Relaxed structures from a DFT study of Ta at the coincidence interface of Mo(110) with N-terminated TiN(111)

They can include metastable forms and reference structures, such as a clean host or a free molecule. Learned potentials proposed many of the starting structures, and made any amorphous part.

A periodic cell (Mo82N52TaTi39), relaxed in r2SCAN with the first 40 atoms held:
174
Lattice="7.2762 2.5725 0 -1.819 12.8626 0 -0.2757 -3.5504 21.373" pbc="T T T"
Ti 0.015 -1.74 17.378
Ti 2.944 -1.738 17.407
Ti 1.447 0.794 17.412
Ti 4.363 0.821 17.388
Ti 2.827 3.326 17.446
Ti 5.783 3.336 17.439
Ti 4.052 11.103 17.44
Ti -0.108 3.313 17.484
Ti 4.223 5.902 17.507
Ti -0.28 8.522 17.497
Ti 1.272 5.947 17.57
Ti 2.655 8.497 17.606
Ti 5.615 8.504 17.551
N -0.018 -0.075 18.58
N 2.939 -0.001 18.638
N 1.364 2.379 18.619
N 4.292 2.438 18.578
N 1.493 -2.5 18.743
N 5.896 0.07 18.739
N 2.763 4.922 18.721
N 5.657 4.893 18.734
N -0.099 4.889 18.769
N 4.308 7.502 18.804
N 2.532 10.395 18.79
N 5.403 10.395 18.83
N 1.118 7.726 18.938
Mo 1.327 3.854 20.045
Mo 0.167 -1.526 20.117
Mo 2.932 -1.48 20.129
Mo 4.039 3.883 20.07
Mo 5.771 6.43 20.092
Mo 2.882 6.502 20.074
Mo -0.609 1.146 20.228
Mo 2.06 1.147 20.243
Mo 4.737 1.131 20.185
Mo -0.511 8.806 20.2
Mo 3.935 11.397 20.162
Mo 0.17 6.25 20.304
Mo 4.79 8.903 20.287
Mo 2.164 9.014 20.381
Mo 1.474 3.443 1.005
Mo 4.187 3.446 1.031
Mo 6.911 3.443 1.044
Mo 6.005 6.037 0.965
Mo 0.537 6.06 1.001
Mo 3.259 6.059 0.966
Mo 2.377 8.622 1.016
Mo 5.087 8.641 1.012
Mo 2.347 0.89 1.075
Mo -0.371 8.595 1.099
Mo -1.28 11.187 1.116
Mo 1.454 11.167 1.125
Mo 4.185 11.162 1.106
Mo 3.275 13.773 1.145
Mo -0.35 4.754 3.249
Mo 2.367 4.757 3.246
Mo 0.521 2.186 3.271
Mo 3.244 2.184 3.288
Mo 5.983 2.185 3.295
Mo 5.079 4.756 3.26
Mo 1.484 7.318 3.275
Mo 4.207 7.322 3.253
Mo 0.552 9.883 3.318
Mo 3.288 9.885 3.307
Mo 6.023 9.884 3.291
Mo -0.382 12.464 3.305
Mo 2.351 12.466 3.317
Mo 5.09 12.458 3.33
Mo 2.354 0.887 5.504
Mo 1.46 3.474 5.48
Mo 4.185 3.475 5.474
Mo 6.908 3.467 5.489
Mo 0.566 6.033 5.488
Mo 3.295 6.04 5.493
Mo 6.015 6.042 5.493
Mo -0.358 8.597 5.512
Mo 2.38 8.597 5.502
Mo 5.112 8.608 5.502
Mo -1.291 11.166 5.507
Mo 1.439 11.16 5.523
Mo 4.176 11.168 5.516
Mo 3.259 13.738 5.504
Mo 1.38 -0.429 7.723
Mo 5.95 2.149 7.696
Mo 0.577 2.202 7.728
Mo 3.26 2.172 7.698
Mo -0.281 4.785 7.71
Mo 2.447 4.797 7.709
Mo 5.157 4.787 7.728
Mo -1.233 7.303 7.733
Mo 1.524 7.33 7.728
Mo 4.258 7.348 7.724
Mo 2.297 12.428 7.744
Mo 0.53 9.866 7.75
Mo 3.287 9.867 7.763
Mo 5.045 12.42 7.753
Mo 4.565 0.781 10.041
Mo 5.563 8.414 10.041
Mo 2.684 8.457 10.04
Mo 4.161 11.047 10.022
Mo -1.614 11.076 10.02
Mo 1.32 11.086 10.017
Mo 1.578 0.759 10.068
Mo -0.165 3.309 10.062
Mo 2.817 3.303 10.057
Mo 5.839 3.299 10.062
Mo 1.214 5.851 10.051
Mo 4.165 5.875 10.064
Ta -0.231 8.469 10.055
N 3.04 -0.052 11.293
N 0.062 -0.037 11.293
N 1.353 2.537 11.317
N 4.34 2.544 11.296
N 2.723 5.07 11.343
N 5.671 5.087 11.334
N -0.198 10.192 11.319
N 2.699 10.181 11.331
N 5.606 10.176 11.347
N 4.157 12.786 11.302
N -0.221 5.051 11.351
N 1.22 7.606 11.354
N 4.137 7.609 11.355
Ti 1.517 -0.94 12.502
Ti 2.887 1.675 12.534
Ti 5.842 1.666 12.52
Ti 2.632 11.924 12.541
Ti -0.066 1.68 12.561
Ti 1.312 4.226 12.592
Ti 4.255 4.245 12.576
Ti -0.205 6.766 12.621
Ti 2.703 6.792 12.594
Ti 5.647 6.783 12.612
Ti -1.722 9.349 12.585
Ti 1.224 9.335 12.605
Ti 4.161 9.349 12.591
N 0.062 -1.789 13.735
N 1.451 0.783 13.72
N 4.396 0.785 13.72
N 5.773 3.359 13.736
N -0.126 3.363 13.788
N 2.821 3.36 13.76
N 1.272 5.929 13.815
N 4.203 5.934 13.803
N -0.239 8.483 13.802
N 2.689 8.484 13.813
N 5.611 8.494 13.819
N 1.175 11.065 13.756
N 4.104 11.053 13.78
Ti 0.004 -0.078 14.974
Ti 2.947 -0.085 14.983
Ti 5.876 -0.091 15
Ti 1.376 2.485 14.988
Ti 4.331 2.494 14.98
Ti 5.712 5.047 15.009
Ti 2.762 5.05 15.031
Ti -0.283 10.201 15.025
Ti 2.653 10.195 15.049
Ti -0.177 5.048 15.068
Ti 1.234 7.626 15.105
Ti 4.161 7.629 15.09
Ti 5.588 10.202 15.075
N 1.482 -0.924 16.184
N 4.417 -0.925 16.214
N -0.066 1.63 16.211
N 2.878 1.64 16.182
N 5.82 1.646 16.175
N 4.266 4.203 16.239
N -1.742 9.358 16.249
N 1.317 4.207 16.285
N -0.212 6.769 16.341
N 2.72 6.771 16.343
N 5.658 6.769 16.307
N 1.204 9.348 16.301
N 4.123 9.341 16.337

A periodic cell (Mo82N52TaTi39), relaxed in r2SCAN with the first 40 atoms held:
174
Lattice="7.2762 2.5725 0 -1.819 12.8626 0 -0.2757 -3.5504 21.373" pbc="T T T"
Ti 0.015 -1.74 17.378
Ti 2.944 -1.738 17.407
Ti 1.447 0.794 17.412
Ti 4.363 0.821 17.388
Ti 2.827 3.326 17.446
Ti 5.783 3.336 17.439
Ti 4.052 11.103 17.44
Ti -0.108 3.313 17.484
Ti 4.223 5.902 17.507
Ti -0.28 8.522 17.497
Ti 1.272 5.947 17.57
Ti 2.655 8.497 17.606
Ti 5.615 8.504 17.551
N -0.018 -0.075 18.58
N 2.939 -0.001 18.638
N 1.364 2.379 18.619
N 4.292 2.438 18.578
N 1.493 -2.5 18.743
N 5.896 0.07 18.739
N 2.763 4.922 18.721
N 5.657 4.893 18.734
N -0.099 4.889 18.769
N 4.308 7.502 18.804
N 2.532 10.395 18.79
N 5.403 10.395 18.83
N 1.118 7.726 18.938
Mo 1.327 3.854 20.045
Mo 0.167 -1.526 20.117
Mo 2.932 -1.48 20.129
Mo 4.039 3.883 20.07
Mo 5.771 6.43 20.092
Mo 2.882 6.502 20.074
Mo -0.609 1.146 20.228
Mo 2.06 1.147 20.243
Mo 4.737 1.131 20.185
Mo -0.511 8.806 20.2
Mo 3.935 11.397 20.162
Mo 0.17 6.25 20.304
Mo 4.79 8.903 20.287
Mo 2.164 9.014 20.381
Mo 1.469 3.443 1.005
Mo 4.183 3.447 1.037
Mo 6.907 3.444 1.045
Mo 6.001 6.038 0.967
Mo 0.533 6.059 1.005
Mo 3.255 6.06 0.964
Mo 2.373 8.621 1.018
Mo 5.082 8.642 1.011
Mo 2.345 0.889 1.077
Mo -0.375 8.595 1.099
Mo -1.284 11.188 1.118
Mo 1.45 11.166 1.124
Mo 4.181 11.162 1.108
Mo 3.271 13.773 1.143
Mo -0.362 4.755 3.246
Mo 0.513 2.186 3.268
Mo 3.241 2.182 3.285
Mo 5.979 2.185 3.301
Mo 2.354 4.756 3.252
Mo 5.066 4.759 3.259
Mo 1.475 7.317 3.277
Mo 4.198 7.322 3.257
Mo 0.544 9.882 3.318
Mo 3.28 9.884 3.303
Mo 6.013 9.883 3.292
Mo -0.386 12.463 3.301
Mo 2.345 12.464 3.321
Mo 5.083 12.458 3.329
Mo 2.345 0.888 5.508
Mo 1.457 3.485 5.468
Mo 4.177 3.477 5.473
Mo 6.892 3.46 5.477
Mo 0.546 6.04 5.495
Mo 3.277 6.046 5.497
Mo 6.007 6.044 5.498
Mo -0.371 8.597 5.519
Mo 2.363 8.601 5.508
Mo 5.091 8.607 5.497
Mo -1.294 11.159 5.506
Mo 1.437 11.16 5.513
Mo 4.168 11.165 5.52
Mo 3.255 13.733 5.505
Mo 1.394 -0.462 7.72
Mo 5.953 2.148 7.694
Ta 0.572 2.194 7.746
Mo 3.296 2.169 7.702
Mo -0.313 4.816 7.715
Mo 2.422 4.8 7.713
Mo 5.104 4.792 7.735
Mo 1.502 7.339 7.745
Mo 4.238 7.357 7.729
Mo -1.246 7.315 7.759
Mo 0.508 9.857 7.77
Mo 3.272 9.87 7.766
Mo 2.288 12.418 7.75
Mo 5.026 12.422 7.764
Mo 2.677 8.444 10.047
Mo -0.212 8.453 10.044
Mo 4.183 11.035 10.033
Mo -1.599 11.065 10.024
Mo 1.298 11.051 10.026
Mo 1.586 0.754 10.07
Mo 4.562 0.781 10.051
Mo -0.156 3.341 10.105
Mo 2.812 3.302 10.054
Mo 5.836 3.296 10.063
Mo 1.227 5.873 10.062
Mo 4.169 5.879 10.073
Mo 5.572 8.44 10.052
N 3.044 -0.064 11.292
N 0.064 -0.038 11.287
N 1.361 2.533 11.332
N 4.337 2.546 11.298
N 2.726 5.073 11.348
N 5.672 5.083 11.337
N -0.198 10.195 11.314
N 2.705 10.178 11.328
N 5.606 10.173 11.342
N 4.165 12.78 11.295
N -0.215 5.08 11.36
N 1.231 7.604 11.352
N 4.139 7.617 11.356
Ti 1.518 -0.922 12.518
Ti 2.896 1.676 12.537
Ti 5.849 1.656 12.513
Ti 2.641 11.923 12.532
Ti -0.068 1.676 12.559
Ti 1.317 4.232 12.598
Ti 4.257 4.243 12.578
Ti -0.201 6.772 12.622
Ti 2.721 6.782 12.615
Ti 5.65 6.785 12.608
Ti -1.703 9.341 12.564
Ti 1.226 9.341 12.592
Ti 4.15 9.341 12.606
N 0.064 -1.794 13.731
N 1.453 0.783 13.721
N 4.398 0.784 13.719
N 5.776 3.356 13.735
N -0.123 3.363 13.787
N 2.824 3.359 13.763
N 1.272 5.931 13.818
N 4.208 5.934 13.807
N -0.235 8.485 13.798
N 2.689 8.487 13.815
N 5.615 8.494 13.82
N 1.179 11.063 13.752
N 4.111 11.056 13.775
Ti 0.005 -0.079 14.977
Ti 2.949 -0.088 14.983
Ti 5.876 -0.091 14.997
Ti 1.378 2.479 14.986
Ti 4.335 2.494 14.983
Ti 2.763 5.052 15.035
Ti 5.709 5.052 15.008
Ti -0.284 10.198 15.022
Ti -0.174 5.05 15.071
Ti 1.237 7.628 15.1
Ti 4.164 7.631 15.093
Ti 2.654 10.196 15.052
Ti 5.589 10.203 15.075
N 1.483 -0.925 16.184
N 4.419 -0.925 16.214
N -0.067 1.631 16.21
N 2.88 1.639 16.182
N 5.821 1.645 16.175
N 4.267 4.202 16.24
N -1.741 9.358 16.249
N 1.318 4.205 16.284
N -0.21 6.771 16.341
N 2.721 6.772 16.343
N 5.659 6.77 16.308
N 1.203 9.349 16.301
N 4.124 9.342 16.337

A periodic cell (Mo82N52TaTi39), relaxed in r2SCAN with the first 40 atoms held:
174
Lattice="7.2762 2.5725 0 -1.819 12.8626 0 -0.2757 -3.5504 21.373" pbc="T T T"
Ti 0.015 -1.74 17.378
Ti 2.944 -1.738 17.407
Ti 1.447 0.794 17.412
Ti 4.363 0.821 17.388
Ti 2.827 3.326 17.446
Ti 5.783 3.336 17.439
Ti 4.052 11.103 17.44
Ti -0.108 3.313 17.484
Ti 4.223 5.902 17.507
Ti -0.28 8.522 17.497
Ti 1.272 5.947 17.57
Ti 2.655 8.497 17.606
Ti 5.615 8.504 17.551
N -0.018 -0.075 18.58
N 2.939 -0.001 18.638
N 1.364 2.379 18.619
N 4.292 2.438 18.578
N 1.493 -2.5 18.743
N 5.896 0.07 18.739
N 2.763 4.922 18.721
N 5.657 4.893 18.734
N -0.099 4.889 18.769
N 4.308 7.502 18.804
N 2.532 10.395 18.79
N 5.403 10.395 18.83
N 1.118 7.726 18.938
Mo 1.327 3.854 20.045
Mo 0.167 -1.526 20.117
Mo 2.932 -1.48 20.129
Mo 4.039 3.883 20.07
Mo 5.771 6.43 20.092
Mo 2.882 6.502 20.074
Mo -0.609 1.146 20.228
Mo 2.06 1.147 20.243
Mo 4.737 1.131 20.185
Mo -0.511 8.806 20.2
Mo 3.935 11.397 20.162
Mo 0.17 6.25 20.304
Mo 4.79 8.903 20.287
Mo 2.164 9.014 20.381
Mo 1.464 3.442 1.004
Mo 4.177 3.446 1.032
Mo 6.901 3.444 1.043
Mo 5.995 6.038 0.965
Mo 0.528 6.06 1.002
Mo 3.249 6.059 0.966
Mo 2.366 8.622 1.017
Mo 5.076 8.641 1.012
Mo 2.337 0.889 1.075
Mo -0.381 8.595 1.1
Mo -1.29 11.187 1.117
Mo 1.444 11.168 1.125
Mo 4.174 11.161 1.106
Mo 3.265 13.774 1.144
Mo -0.369 4.753 3.248
Mo 2.344 4.756 3.246
Mo 0.501 2.183 3.271
Mo 3.225 2.182 3.289
Mo 5.962 2.18 3.295
Mo 5.056 4.754 3.259
Mo 1.464 7.317 3.277
Mo 4.186 7.322 3.253
Mo 0.533 9.878 3.318
Mo 3.269 9.883 3.305
Mo 6.003 9.881 3.291
Mo -0.403 12.462 3.303
Mo 2.328 12.458 3.318
Mo 5.071 12.456 3.332
Mo 2.325 0.879 5.508
Mo 1.429 3.469 5.482
Mo 4.147 3.472 5.468
Mo 6.883 3.463 5.486
Mo 0.532 6.032 5.493
Mo 3.258 6.037 5.495
Mo 5.981 6.04 5.485
Mo -0.388 8.595 5.52
Mo 2.348 8.597 5.507
Mo 5.077 8.603 5.496
Mo -1.311 11.158 5.504
Mo 1.412 11.161 5.52
Mo 4.152 11.162 5.518
Mo 3.232 13.733 5.502
Mo 5.901 2.105 7.649
Mo 1.333 -0.436 7.741
Mo 0.512 2.179 7.716
Mo 3.222 2.161 7.703
Mo -0.324 4.798 7.702
Mo 2.395 4.791 7.72
Mo 5.108 4.784 7.707
Mo 1.488 7.336 7.741
Mo 4.223 7.352 7.724
Mo -1.259 7.311 7.756
Mo 0.494 9.856 7.769
Mo 3.257 9.867 7.766
Mo 2.257 12.41 7.751
Mo 5.011 12.413 7.764
Mo 4.56 0.742 10.033
Ta 5.883 3.356 10.048
Mo -0.213 8.449 10.04
Mo 2.676 8.44 10.044
Mo -1.594 11.044 10.012
Mo 4.186 11.032 10.034
Mo 1.305 11.053 10.03
Mo 1.639 0.786 10.068
Mo -0.11 3.336 10.05
Mo 2.844 3.309 10.058
Mo 1.235 5.873 10.059
Mo 4.17 5.9 10.064
Mo 5.581 8.44 10.052
N 3.055 -0.077 11.307
N 0.073 -0.034 11.285
N 1.382 2.548 11.324
N 4.396 2.541 11.291
N 2.734 5.082 11.343
N 5.705 5.087 11.331
N -0.192 10.189 11.317
N 2.709 10.173 11.33
N 5.608 10.171 11.342
N 4.173 12.778 11.299
N -0.206 5.073 11.358
N 1.233 7.605 11.351
N 4.147 7.624 11.357
Ti 1.521 -0.914 12.5
Ti 5.866 1.645 12.538
Ti 2.926 1.681 12.51
Ti 2.653 11.915 12.543
Ti -0.033 1.679 12.582
Ti 1.326 4.238 12.597
Ti 4.276 4.237 12.57
Ti -0.198 6.773 12.622
Ti 2.732 6.78 12.614
Ti 5.664 6.769 12.59
Ti -1.694 9.335 12.569
Ti 1.232 9.34 12.594
Ti 4.157 9.336 12.611
N 0.078 -1.795 13.734
N 1.47 0.781 13.721
N 4.405 0.782 13.723
N 5.789 3.356 13.738
N -0.114 3.369 13.79
N 2.835 3.36 13.758
N 1.28 5.932 13.816
N 4.217 5.932 13.803
N -0.229 8.483 13.801
N 2.694 8.486 13.817
N 5.623 8.491 13.816
N 1.188 11.06 13.754
N 4.117 11.054 13.779
Ti 0.009 -0.08 14.983
Ti 2.951 -0.086 14.976
Ti 5.882 -0.091 14.998
Ti 1.387 2.478 14.983
Ti 4.342 2.496 14.982
Ti 2.77 5.053 15.035
Ti 5.717 5.053 15.005
Ti -0.281 10.2 15.019
Ti -0.167 5.049 15.069
Ti 1.242 7.627 15.098
Ti 4.17 7.631 15.091
Ti 2.662 10.192 15.058
Ti 5.592 10.206 15.075
N 1.488 -0.924 16.184
N 4.42 -0.925 16.214
N -0.061 1.632 16.209
N 2.884 1.64 16.181
N 5.823 1.645 16.177
N 4.272 4.202 16.238
N 1.322 4.205 16.283
N -0.208 6.77 16.34
N 2.724 6.772 16.342
N 5.663 6.769 16.308
N 1.205 9.349 16.301
N 4.129 9.341 16.339
N -1.738 9.359 16.251

A periodic cell (Mo82N52TaTi39), relaxed in r2SCAN with the first 40 atoms held:
174
Lattice="7.2762 2.5725 0 -1.819 12.8626 0 -0.2757 -3.5504 21.373" pbc="T T T"
Ti 0.015 -1.74 17.378
Ti 2.944 -1.738 17.407
Ti 1.447 0.794 17.412
Ti 4.363 0.821 17.388
Ti 2.827 3.326 17.446
Ti 5.783 3.336 17.439
Ti 4.052 11.103 17.44
Ti -0.108 3.313 17.484
Ti 4.223 5.902 17.507
Ti -0.28 8.522 17.497
Ti 1.272 5.947 17.57
Ti 2.655 8.497 17.606
Ti 5.615 8.504 17.551
N -0.018 -0.075 18.58
N 2.939 -0.001 18.638
N 1.364 2.379 18.619
N 4.292 2.438 18.578
N 1.493 -2.5 18.743
N 5.896 0.07 18.739
N 2.763 4.922 18.721
N 5.657 4.893 18.734
N -0.099 4.889 18.769
N 4.308 7.502 18.804
N 2.532 10.395 18.79
N 5.403 10.395 18.83
N 1.118 7.726 18.938
Mo 1.327 3.854 20.045
Mo 0.167 -1.526 20.117
Mo 2.932 -1.48 20.129
Mo 4.039 3.883 20.07
Mo 5.771 6.43 20.092
Mo 2.882 6.502 20.074
Mo -0.609 1.146 20.228
Mo 2.06 1.147 20.243
Mo 4.737 1.131 20.185
Mo -0.511 8.806 20.2
Mo 3.935 11.397 20.162
Mo 0.17 6.25 20.304
Mo 4.79 8.903 20.287
Mo 2.164 9.014 20.381
Mo 1.463 3.442 1.004
Mo 4.177 3.446 1.03
Mo 6.899 3.444 1.043
Mo 5.995 6.038 0.964
Mo 0.526 6.061 1.002
Mo 3.248 6.058 0.966
Mo 2.365 8.622 1.017
Mo 5.074 8.641 1.012
Mo 2.337 0.889 1.075
Mo -0.384 8.595 1.1
Mo -1.291 11.187 1.116
Mo 1.442 11.167 1.124
Mo 4.173 11.162 1.108
Mo 3.264 13.773 1.145
Mo -0.373 4.753 3.245
Mo 2.344 4.757 3.245
Mo 0.5 2.184 3.271
Mo 3.222 2.181 3.285
Mo 5.961 2.182 3.295
Mo 5.056 4.755 3.262
Mo 1.461 7.317 3.276
Mo 4.186 7.323 3.253
Mo 0.53 9.88 3.318
Mo 3.267 9.883 3.304
Mo 6.002 9.883 3.292
Mo -0.407 12.461 3.303
Mo 2.331 12.461 3.321
Mo 5.07 12.455 3.332
Mo 2.324 0.881 5.496
Mo 1.42 3.472 5.47
Mo 4.157 3.471 5.469
Mo 6.877 3.461 5.497
Mo 0.529 6.035 5.491
Mo 3.256 6.038 5.494
Mo 5.983 6.039 5.492
Mo -0.388 8.596 5.521
Mo 2.346 8.599 5.505
Mo 5.078 8.603 5.496
Mo -1.321 11.16 5.51
Mo 1.414 11.161 5.514
Mo 4.15 11.163 5.521
Mo 3.237 13.734 5.502
Mo 3.199 2.124 7.648
Mo 1.347 -0.448 7.725
Mo 5.902 2.147 7.71
Mo 0.536 2.193 7.726
Mo -0.324 4.79 7.71
Mo 2.41 4.802 7.686
Mo 5.101 4.776 7.733
Mo 1.487 7.337 7.74
Mo 4.224 7.356 7.719
Mo 2.262 12.412 7.746
Mo -1.259 7.314 7.758
Mo 0.491 9.857 7.768
Mo 3.259 9.867 7.764
Mo 5.007 12.424 7.766
Mo 1.589 0.723 10.049
Mo 4.58 0.769 10.026
Mo 2.676 8.448 10.049
Mo 5.577 8.438 10.047
Mo -0.213 8.453 10.041
Mo 4.178 11.032 10.031
Mo -1.587 11.078 10.025
Mo 1.301 11.052 10.021
Mo -0.153 3.32 10.06
Mo 5.889 3.325 10.082
Ta 2.857 3.35 10.056
Mo 1.214 5.891 10.051
Mo 4.199 5.897 10.062
N 0.082 -0.051 11.307
N 3.056 -0.062 11.286
N 1.396 2.539 11.313
N 4.353 2.547 11.299
N 2.743 5.075 11.35
N 5.691 5.102 11.344
N -0.193 10.192 11.316
N 2.705 10.18 11.329
N 5.606 10.172 11.34
N 4.173 12.78 11.298
N -0.213 5.066 11.351
N 1.233 7.609 11.353
N 4.145 7.626 11.359
Ti 1.53 -0.929 12.529
Ti -0.034 1.687 12.54
Ti 2.909 1.668 12.547
Ti 5.845 1.667 12.497
Ti 2.65 11.92 12.537
Ti 1.325 4.231 12.59
Ti 4.286 4.244 12.601
Ti -0.197 6.771 12.616
Ti 2.73 6.765 12.601
Ti 5.658 6.794 12.616
Ti -1.7 9.341 12.564
Ti 1.232 9.338 12.596
Ti 4.152 9.343 12.61
N 0.071 -1.795 13.732
N 1.461 0.783 13.724
N 4.41 0.783 13.721
N 5.79 3.355 13.735
N -0.115 3.364 13.786
N 2.833 3.36 13.764
N 1.276 5.932 13.815
N 4.213 5.938 13.809
N -0.232 8.485 13.798
N 2.693 8.484 13.813
N 5.621 8.498 13.82
N 1.185 11.061 13.756
N 4.115 11.056 13.778
Ti 0.007 -0.077 14.972
Ti 2.952 -0.086 14.982
Ti 5.882 -0.091 14.997
Ti 1.386 2.481 14.986
Ti 4.338 2.491 14.988
Ti 2.768 5.053 15.033
Ti 5.714 5.052 15.006
Ti -0.277 10.196 15.028
Ti -0.169 5.052 15.071
Ti 1.241 7.628 15.098
Ti 4.169 7.631 15.092
Ti 2.654 10.2 15.051
Ti 5.591 10.203 15.071
N 1.485 -0.925 16.183
N 4.421 -0.923 16.215
N -0.063 1.631 16.209
N 2.881 1.639 16.183
N 5.825 1.646 16.176
N 4.271 4.203 16.24
N -1.738 9.358 16.249
N 1.32 4.205 16.283
N -0.209 6.771 16.34
N 2.723 6.772 16.343
N 5.662 6.77 16.308
N 1.208 9.347 16.303
N 4.125 9.342 16.337

A slab (Mo83N52TaTi39), relaxed in r2SCAN with the first 40 atoms held:
175
Lattice="7.2762 2.5725 0 -1.819 12.8626 0 0 0 32.88" pbc="T T F"
Ti 1.447 0.794 12.41
Ti 2.827 3.326 12.444
Ti 5.783 3.336 12.438
Ti 1.125 11.125 12.406
Ti 4.052 11.103 12.439
Ti 2.544 13.684 12.387
Ti 5.472 13.695 12.376
Ti -0.108 3.313 12.483
Ti 4.223 5.902 12.506
Ti -0.28 8.522 12.495
Ti 5.615 8.504 12.55
Ti 1.272 5.947 12.568
Ti 2.655 8.497 12.605
N 1.364 2.379 13.618
N 4.292 2.438 13.577
N 1.12 12.862 13.637
N 5.439 15.36 13.578
N 2.763 4.922 13.72
N 5.657 4.893 13.733
N -0.326 10.363 13.742
N 4.077 12.933 13.737
N -0.099 4.889 13.768
N 4.308 7.502 13.803
N 2.532 10.395 13.789
N 5.403 10.395 13.829
N 1.118 7.726 13.937
Mo 1.327 3.854 15.044
Mo 4.039 3.883 15.068
Mo 5.771 6.43 15.09
Mo 2.882 6.502 15.072
Mo 1.113 11.383 15.127
Mo 5.624 13.909 15.115
Mo 2.06 1.147 15.241
Mo 6.667 3.719 15.226
Mo -0.511 8.806 15.199
Mo 3.935 11.397 15.161
Mo 2.918 13.994 15.183
Mo 0.17 6.25 15.302
Mo 4.79 8.903 15.285
Mo 2.164 9.014 15.379
Ta 5.626 8.505 5.469
N -0.265 5.147 6.428
N 4.264 7.694 6.441
N 5.598 10.087 6.44
N 1.366 2.544 6.508
N 4.312 2.51 6.489
N 2.753 5.112 6.549
N -0.31 10.168 6.52
N 1.1 12.772 6.488
N 4.058 12.753 6.51
N 5.433 15.361 6.484
N 5.708 5.134 6.584
N 1.235 7.606 6.637
N 2.683 10.167 6.6
Ti -0.081 1.603 7.318
Ti 2.847 1.617 7.292
Ti 4.241 4.176 7.332
Ti -0.381 11.916 7.297
Ti 2.55 11.937 7.331
Ti 3.961 14.489 7.297
Ti 1.347 4.17 7.384
Ti 2.71 6.755 7.438
Ti 1.152 9.368 7.385
Ti 5.491 11.963 7.381
Ti 5.671 6.65 7.641
Ti -0.108 6.837 7.702
Ti 4.007 9.418 7.655
N 1.422 0.793 8.765
N -0.107 3.387 8.83
N 2.813 3.384 8.784
N 5.763 3.363 8.787
N 1.156 11.05 8.82
N 4.113 11.052 8.837
N 2.548 13.636 8.765
N 5.494 13.618 8.768
N 1.294 5.935 8.853
N 4.213 5.953 8.856
N -0.244 8.488 8.854
N 2.711 8.485 8.892
N 5.635 8.5 8.929
Ti 1.356 2.479 9.966
Ti 4.31 2.483 9.96
Ti 5.71 5.029 10.029
Ti 2.775 5.085 10.03
Ti -0.302 10.191 10.006
Ti 1.095 12.777 9.966
Ti 4.024 12.759 9.979
Ti 5.434 15.333 9.955
Ti -0.164 5.083 10.136
Ti 1.285 7.657 10.139
Ti 2.631 10.215 10.072
Ti 5.599 10.189 10.136
Ti 4.206 7.66 10.159
N -0.063 1.618 11.202
N 2.867 1.638 11.167
N 4.266 4.194 11.233
N -0.348 11.931 11.172
N 2.58 11.946 11.217
N 3.985 14.503 11.162
N 1.339 4.199 11.278
N 5.681 6.763 11.318
N 1.191 9.369 11.318
N 5.525 11.943 11.251
N -0.194 6.789 11.357
N 2.738 6.775 11.355
N 4.113 9.36 11.354
Mo 2.984 2.509 17.337
Mo 5.731 2.491 17.341
Mo 0.261 2.515 17.374
Mo 2.102 5.078 17.388
Mo 4.81 5.095 17.383
Mo -0.621 12.759 17.375
Mo 2.097 12.766 17.408
Mo 4.818 12.765 17.418
Mo -0.643 5.052 17.469
Mo 1.179 7.625 17.496
Mo 3.91 7.622 17.484
Mo 0.258 10.21 17.455
Mo 3.004 10.232 17.521
Mo 5.722 10.219 17.494
Mo 2.088 1.213 19.627
Mo 1.206 3.778 19.638
Mo 3.928 3.781 19.626
Mo 6.647 3.784 19.619
Mo 2.983 14.077 19.646
Mo 0.281 6.344 19.683
Mo 3.014 6.347 19.665
Mo 5.745 6.343 19.656
Mo -0.654 8.923 19.679
Mo 2.084 8.927 19.695
Mo 4.823 8.917 19.698
Mo -1.574 11.508 19.653
Mo 1.151 11.506 19.663
Mo 3.887 11.51 19.679
Mo 0.268 2.494 21.862
Mo 2.991 2.498 21.877
Mo 5.717 2.492 21.883
Mo -0.629 5.065 21.891
Mo 2.101 5.056 21.888
Mo 4.822 5.065 21.866
Mo 1.189 7.639 21.896
Mo 3.918 7.638 21.898
Mo 0.275 10.228 21.883
Mo 3.003 10.218 21.889
Mo 5.731 10.226 21.902
Mo -0.645 12.797 21.865
Mo 2.093 12.814 21.882
Mo 4.823 12.801 21.887
Mo 2.114 1.199 24.103
Mo 1.202 3.789 24.111
Mo 3.948 3.775 24.127
Mo 6.65 3.802 24.051
Mo 0.279 6.357 24.139
Mo 3.013 6.358 24.14
Mo 5.755 6.358 24.15
Mo -0.651 8.928 24.116
Mo 4.818 8.927 24.144
Mo -1.568 11.536 24.121
Mo 1.168 11.497 24.061
Mo 3.875 11.522 24.133
Mo 3.002 14.081 24.147
Mo 2.075 8.932 24.155
Mo 0.367 2.448 26.23
Mo 3.076 2.586 26.189
Mo 2.124 5.076 26.235
Mo 4.888 5.065 26.212
Mo 2.94 10.229 26.215
Mo 5.705 10.213 26.236
Mo 0.178 10.267 26.235
Mo 4.752 12.697 26.2
Mo -0.622 5.063 26.26
Mo 3.918 7.645 26.258
Mo 1.181 7.655 26.258
Mo 0.606 12.768 26.401
Mo 5.371 15.391 26.406
